Relaxed surfaces of LiBH4 (P42/n)

Miller indices refer to the conventional cell with roughly a = 9.8 Å, c = 4.2 Å. A slab's termination, or an adsorbate's site, needn't be the most stable one. Unless it was free, the lattice is the bulk crystal's, which may come from another functional.

A (100) slab (16 B, 64 H and 16 Li atoms), relaxed in r2SCAN with the first 64 atoms held:
96
Lattice="4.1625 0 0 0 9.8744 0 0 0 35.4856" pbc="T T F"
H 0.742 0.838 11.274
H 2.678 6.832 11.699
H 3.195 9.741 11.702
H 1.339 3.405 11.967
H 2.466 1.946 12.601
H 1.113 6.04 12.672
Li 3.983 8.106 12.696
B 2.058 6.799 12.754
Li 0.179 1.768 12.915
B 2.104 3.076 12.857
H 3.049 3.834 12.939
H 1.697 7.928 13.01
H 2.823 6.469 13.644
H 0.968 0.133 13.909
H 1.485 3.043 13.912
H 3.421 9.036 14.337
Li 2.261 4.828 14.574
B 0.023 0.052 14.667
H 3.566 1.107 14.7
H 0.384 5.142 14.752
H 3.566 3.831 15.848
H 0.384 9.67 15.797
B 0.023 4.886 15.881
Li 2.261 0.11 15.974
H 3.421 5.776 16.211
H 1.485 1.895 16.636
H 0.968 4.804 16.64
H 2.823 8.343 16.904
H 1.697 6.883 17.538
H 3.049 1.103 17.61
Li 0.179 3.169 17.633
B 2.104 1.862 17.691
B 2.058 8.013 17.794
H 2.466 2.991 17.947
Li 3.983 6.706 17.852
H 1.113 8.771 17.876
H 1.339 1.532 18.581
H 3.195 5.07 18.846
H 2.678 7.98 18.849
H 0.742 4.099 19.275
Li 1.902 9.765 19.511
B 4.139 4.989 19.604
H 0.596 6.044 19.637
H 3.778 0.205 19.689
H 3.778 4.733 20.734
H 0.596 8.768 20.785
B 4.139 9.823 20.818
Li 1.902 5.047 20.911
H 0.742 0.838 21.148
H 2.678 6.832 21.573
H 3.195 9.741 21.577
H 1.339 3.405 21.842
H 2.466 1.946 22.475
H 1.113 6.04 22.547
B 2.058 6.799 22.628
Li 3.983 8.106 22.57
B 2.104 3.076 22.732
Li 0.179 1.768 22.79
H 3.049 3.834 22.813
H 1.697 7.928 22.885
H 2.823 6.469 23.518
H 0.968 0.133 23.783
H 1.485 3.043 23.787
H 3.421 9.036 24.212
H 3.116 8.298 7.5
H 1.681 6.951 7.619
B 2.149 7.946 8.139
H 1.34 8.856 8.158
Li 0.007 6.94 8.435
H 3.661 5.115 8.598
H 2.476 7.651 9.291
H 1.126 4.335 9.396
B 0.107 4.949 9.637
H 3.755 0.248 9.803
Li 1.995 9.455 9.881
H 0.38 6.033 10.161
H 3.616 4.284 10.418
H 0.539 8.761 10.887
B 4.126 9.842 10.927
Li 2.009 5.018 10.965
Li 2.154 4.856 24.521
B 0.036 0.032 24.558
H 3.624 1.114 24.599
H 0.546 5.59 25.067
H 3.783 3.842 25.324
Li 2.167 0.419 25.605
H 0.407 9.626 25.683
B 4.055 4.925 25.848
H 3.036 5.539 26.089
H 1.687 2.223 26.194
H 0.501 4.759 26.887
Li 4.155 2.935 27.051
H 2.823 1.018 27.327
B 2.013 1.929 27.347
H 2.481 2.923 27.867
H 1.047 1.576 27.986

A (130) slab (32 B, 128 H and 32 Li atoms), relaxed in r2SCAN with the first 76 atoms held:
192
Lattice="4.1625 0 0 0 31.2256 0 0 0 26.3867" pbc="T T F"
H 3.566 2.672 11.046
H 0.596 18.285 11.046
B 2.104 12.269 11.092
B 2.058 27.882 11.092
H 1.485 0.586 11.181
H 0.968 9.145 11.16
H 2.678 16.199 11.181
H 3.195 24.758 11.16
H 3.421 8.088 11.259
H 0.742 23.701 11.259
B 0.023 3.662 11.411
H 3.049 12.963 11.41
B 4.139 19.275 11.411
H 1.113 28.576 11.41
B 0.023 8.828 11.853
H 1.113 15.14 11.855
B 4.139 24.441 11.853
H 3.049 30.753 11.855
H 3.421 4.402 12.005
H 0.742 20.015 12.005
H 0.968 3.345 12.105
H 1.485 11.904 12.083
H 3.195 18.958 12.105
H 2.678 27.517 12.083
B 2.104 0.221 12.172
H 3.566 9.818 12.218
B 2.058 15.834 12.172
H 0.596 25.431 12.218
Li 0.179 1.48 12.53
Li 3.983 17.092 12.53
H 2.466 1.212 12.772
H 0.384 8.228 12.844
H 1.697 16.825 12.772
H 3.778 23.841 12.844
H 2.823 15.24 12.912
H 1.339 30.853 12.912
Li 2.261 8.47 13.112
Li 1.902 24.083 13.112
Li 2.261 13.388 13.275
Li 1.902 29.001 13.275
H 2.823 6.618 13.475
H 0.384 13.63 13.543
H 1.339 22.231 13.475
H 3.778 29.243 13.543
H 1.697 5.033 13.615
H 2.466 20.646 13.615
Li 3.983 4.766 13.857
Li 0.179 20.378 13.857
B 2.058 6.024 14.215
H 3.566 12.04 14.169
B 2.104 21.637 14.215
H 0.596 27.652 14.169
H 3.195 2.9 14.282
H 1.485 9.954 14.304
H 0.968 18.513 14.282
H 2.678 25.567 14.304
H 0.742 1.843 14.382
H 3.421 17.456 14.382
H 1.113 6.718 14.532
B 0.023 13.03 14.534
H 3.049 22.33 14.532
B 4.139 28.643 14.534
B 4.139 2.583 14.976
H 3.049 8.895 14.977
B 0.023 18.196 14.976
H 1.113 24.508 14.977
H 3.421 13.77 15.128
H 0.742 29.383 15.128
H 2.678 5.659 15.205
H 0.968 12.713 15.227
H 1.485 21.272 15.205
H 3.195 28.326 15.227
H 0.596 3.573 15.341
B 2.104 9.589 15.294
H 3.566 19.186 15.341
B 2.058 25.202 15.294
H 3.397 10.296 7.326
H 0.765 25.909 7.326
H 2.532 1.881 7.377
H 1.63 17.494 7.377
H 1.219 3.353 7.51
H 2.944 18.965 7.51
H 0.254 8.639 7.654
H 3.908 24.252 7.654
H 2.525 6.925 7.833
H 3.469 15.58 7.833
H 1.638 22.538 7.833
H 0.693 31.193 7.833
Li 2.114 8.896 7.86
Li 2.049 24.509 7.86
Li 0.102 1.797 8.112
B 2.13 2.79 8.078
B 4.123 9.737 8.12
Li 4.06 17.41 8.112
B 2.033 18.402 8.078
B 0.04 25.35 8.12
H 1.017 14.646 8.17
H 3.146 30.258 8.17
H 3.013 3.596 8.303
H 1.149 19.209 8.303
H 0.932 10.421 8.351
H 3.23 26.034 8.351
B 0.04 15.14 8.694
B 4.122 30.753 8.694
H 0.975 6.116 8.775
H 3.187 21.728 8.775
B 2.019 6.705 8.922
B 2.144 22.318 8.922
H 1.741 2.295 9.137
H 2.422 17.908 9.137
H 3.505 9.542 9.16
H 0.658 25.154 9.16
H 3.652 14.269 9.342
H 0.511 29.882 9.342
H 3.78 0.423 9.468
H 1.853 7.764 9.524
H 0.383 16.036 9.468
H 2.309 23.377 9.524
H 2.79 6.048 9.603
Li 4.069 7.585 9.561
H 1.372 21.661 9.603
Li 0.094 23.198 9.561
Li 1.973 14.827 9.857
Li 2.19 30.439 9.857
Li 2.276 3.977 10.098
Li 1.886 19.59 10.098
H 0.391 4.262 10.415
H 1.345 12.876 10.359
H 3.771 19.875 10.415
H 2.818 28.489 10.359
H 2.455 11.268 10.491
H 1.707 26.881 10.491
Li 0.179 11.091 10.747
Li 3.983 26.703 10.747
Li 0.179 10.767 15.64
Li 3.983 26.38 15.64
H 2.455 10.59 15.896
H 1.707 26.202 15.896
H 3.771 1.983 15.971
H 1.345 8.982 16.028
H 0.391 17.596 15.971
H 2.818 24.594 16.028
Li 1.886 2.268 16.288
Li 2.276 17.88 16.288
Li 1.973 7.031 16.53
Li 2.19 22.644 16.53
H 1.372 0.197 16.784
Li 4.069 14.273 16.825
H 2.79 15.81 16.784
Li 0.094 29.886 16.825
H 0.383 5.822 16.919
H 1.853 14.094 16.863
H 3.78 21.435 16.919
H 2.309 29.706 16.863
H 3.652 7.589 17.045
H 0.511 23.202 17.045
H 2.422 3.95 17.25
H 3.505 12.316 17.226
H 1.741 19.563 17.25
H 0.658 27.929 17.226
B 2.019 15.153 17.465
B 2.144 30.766 17.465
H 3.187 0.13 17.611
H 0.975 15.742 17.611
B 0.04 6.718 17.692
B 4.122 22.331 17.692
H 0.932 11.437 18.035
H 3.23 27.05 18.035
H 1.149 2.649 18.083
H 3.013 18.261 18.083
H 1.017 7.212 18.217
H 3.146 22.825 18.217
B 2.033 3.456 18.309
Li 4.06 4.448 18.274
B 4.123 12.121 18.267
B 2.13 19.068 18.309
Li 0.102 20.061 18.274
B 0.04 27.733 18.267
Li 2.114 12.962 18.527
Li 2.049 28.575 18.527
H 3.469 6.278 18.554
H 2.525 14.933 18.554
H 0.693 21.891 18.554
H 1.638 30.546 18.554
H 0.254 13.219 18.733
H 3.908 28.832 18.733
H 2.944 2.893 18.877
H 1.219 18.505 18.877
H 1.63 4.364 19.01
H 2.532 19.977 19.01
H 3.397 11.562 19.061
H 0.765 27.175 19.061

A (210) slab (24 B, 96 H and 24 Li atoms), relaxed in r2SCAN with the first 96 atoms held:
144
Lattice="4.1625 0 0 0 22.0799 0 0 0 31.8534" pbc="T T F"
H 2.823 13.711 11.446
H 2.678 1.2 11.882
H 3.421 11.105 11.974
B 0.023 10.161 12.077
H 1.113 14.529 12.123
H 3.778 21.027 12.07
Li 1.902 21.387 12.088
Li 3.983 2.785 12.204
H 0.968 5.028 12.438
B 2.058 13.814 12.389
H 3.566 9.203 12.519
H 1.697 2.767 12.564
H 3.566 6.253 12.71
H 1.697 12.689 12.665
B 2.058 1.642 12.84
H 0.968 10.427 12.791
Li 3.983 12.671 13.026
H 1.113 0.927 13.106
Li 1.902 16.149 13.142
B 0.023 5.295 13.153
H 3.778 16.509 13.16
H 3.421 4.351 13.256
H 2.678 14.256 13.348
H 1.339 20.335 13.654
H 2.823 1.745 13.784
H 1.485 7.824 14.09
H 0.742 17.729 14.182
H 0.384 5.571 14.278
Li 2.261 5.931 14.296
B 4.139 16.785 14.285
H 3.049 21.153 14.331
Li 0.179 9.409 14.412
H 3.195 11.652 14.646
B 2.104 20.438 14.597
H 0.596 15.827 14.727
H 2.466 9.391 14.772
H 0.596 12.877 14.918
H 2.466 19.313 14.873
B 2.104 8.266 15.048
H 3.195 17.051 14.999
Li 0.179 19.295 15.234
Li 2.261 0.693 15.35
H 3.049 7.551 15.314
H 0.384 1.053 15.368
B 4.139 11.919 15.361
H 0.742 10.975 15.464
H 1.485 20.88 15.556
H 2.823 4.879 15.862
H 1.339 8.369 15.992
H 2.678 14.448 16.298
H 3.421 2.273 16.39
B 0.023 1.329 16.493
H 1.113 5.697 16.539
H 3.778 12.195 16.486
Li 1.902 12.555 16.504
Li 3.983 16.033 16.619
B 2.058 4.982 16.805
H 3.566 0.371 16.935
H 0.968 18.276 16.854
H 1.697 16.015 16.98
H 1.697 3.857 17.081
H 3.566 19.501 17.126
H 0.968 1.595 17.207
B 2.058 14.89 17.256
Li 3.983 3.839 17.442
H 1.113 14.175 17.522
Li 1.902 7.317 17.558
H 3.778 7.677 17.576
B 0.023 18.543 17.569
H 3.421 17.599 17.672
H 2.678 5.424 17.764
H 1.339 11.503 18.07
H 2.823 14.993 18.199
H 1.485 21.072 18.506
H 0.742 8.897 18.598
B 4.139 7.953 18.701
H 3.049 12.321 18.747
H 0.384 18.819 18.694
Li 2.261 19.179 18.712
Li 0.179 0.577 18.827
B 2.104 11.606 19.013
H 3.195 2.82 19.062
H 0.596 6.995 19.143
H 2.466 0.559 19.188
H 0.596 4.045 19.334
H 2.466 10.481 19.289
H 3.195 8.219 19.415
B 2.104 21.514 19.464
Li 0.179 10.463 19.65
H 3.049 20.799 19.73
B 4.139 3.087 19.777
Li 2.261 13.941 19.766
H 0.384 14.301 19.784
H 0.742 2.143 19.88
H 1.485 12.048 19.972
H 1.339 21.617 20.407
H 3.06 0.712 7.383
H 1.323 1.601 7.697
H 1.55 21.712 8.044
B 2.077 0.729 8.091
H 3.692 3.347 8.704
Li 4.085 22.058 8.876
Li 1.919 2.822 9.097
H 2.392 0.946 9.264
H 1.004 7.285 9.515
B 4.055 3.579 9.842
H 0.726 4.464 9.785
H 2.716 8.203 9.873
H 3.328 20.675 10.131
H 2.523 6.229 10.172
B 1.976 7.313 10.243
H 0.412 2.561 10.289
H 3.128 3.898 10.559
H 0.557 22.018 10.684
Li 0.103 6.161 10.821
H 0.38 9.882 10.947
H 0.895 20.066 10.913
B 0.04 20.931 10.933
Li 2.159 9.376 11.276
H 1.622 7.487 11.409
H 2.541 5.761 20.444
Li 2.003 3.872 20.578
H 3.783 3.366 20.907
B 4.122 14.397 20.921
H 3.268 15.262 20.94
Li 4.059 7.087 21.033
H 3.606 13.309 21.169
H 1.034 9.35 21.294
B 2.186 5.935 21.611
H 3.75 10.687 21.565
H 1.639 7.019 21.681
H 0.834 14.652 21.722
H 1.446 5.045 21.981
B 0.107 9.669 22.012
H 3.437 8.784 22.068
H 3.158 5.963 22.339
H 1.771 12.302 22.59
Li 2.243 10.426 22.757
Li 0.077 13.27 22.978
H 0.471 9.9 23.15
B 2.085 12.518 23.762
H 2.612 13.616 23.81
H 2.839 11.647 24.156
H 1.103 12.536 24.471
